Relaxed structures: YBiO4

In YBiO4, every Y atom was replaced by Sc, In or Lu. Each began in the structure of YBiO4, and the atoms and the lattice relaxed within its symmetry.

YBiO4 (P2/c), relaxed in PBEsol:
{"group": "P2/c", "cell": {"a": 5.237, "b": 5.479, "c": 5.453, "beta": 94.31}, "sites": [["Bi", "2f", 0.5, 0.2833, 0.25], ["O", "4g", 0.2435, 0.055, 0.0674], ["O", "4g", 0.2509, 0.4535, 0.478], ["Y", "2e", 0, 0.235, 0.75]]}

ScBiO4 (P2/c), relaxed in PBEsol:
{"group": "P2/c", "cell": {"a": 4.902, "b": 5.791, "c": 5.317, "beta": 91.31}, "sites": [["Bi", "2f", 0.5, 0.3234, 0.25], ["O", "4g", 0.2268, 0.1008, 0.0775], ["O", "4g", 0.2688, 0.3949, 0.5746], ["Sc", "2e", 0, 0.1646, 0.75]]}

InBiO4 (P2/c), relaxed in r2SCAN:
{"group": "P2/c", "cell": {"a": 4.947, "b": 5.876, "c": 5.395, "beta": 91.66}, "sites": [["Bi", "2f", 0.5, 0.3254, 0.25], ["In", "2e", 0, 0.1725, 0.75], ["O", "4g", 0.2338, 0.1035, 0.0817], ["O", "4g", 0.2723, 0.4009, 0.5699]]}

InBiO4 (P2/c), relaxed in PBEsol:
{"group": "P2/c", "cell": {"a": 4.958, "b": 5.872, "c": 5.398, "beta": 91.64}, "sites": [["Bi", "2f", 0.5, 0.3236, 0.25], ["In", "2e", 0, 0.1744, 0.75], ["O", "4g", 0.2345, 0.0998, 0.0794], ["O", "4g", 0.2701, 0.4032, 0.5685]]}

InBiO4 (P2/c), held on the lattice of YBiO4, relaxed in r2SCAN:
{"group": "P2/c", "cell": {"a": 5.252, "b": 5.509, "c": 5.469, "beta": 94.43}, "sites": [["Bi", "2f", 0.5, 0.317, 0.25], ["In", "2e", 0, 0.1896, 0.75], ["O", "4g", 0.2305, 0.0932, 0.0787], ["O", "4g", 0.2769, 0.4034, 0.5595]]}

InBiO4 (P2/c), held on the lattice of YBiO4, relaxed in PBEsol:
{"group": "P2/c", "cell": {"a": 5.237, "b": 5.479, "c": 5.453, "beta": 94.31}, "sites": [["Bi", "2f", 0.5, 0.3119, 0.25], ["In", "2e", 0, 0.1951, 0.75], ["O", "4g", 0.2332, 0.085, 0.0733], ["O", "4g", 0.2723, 0.4097, 0.5552]]}
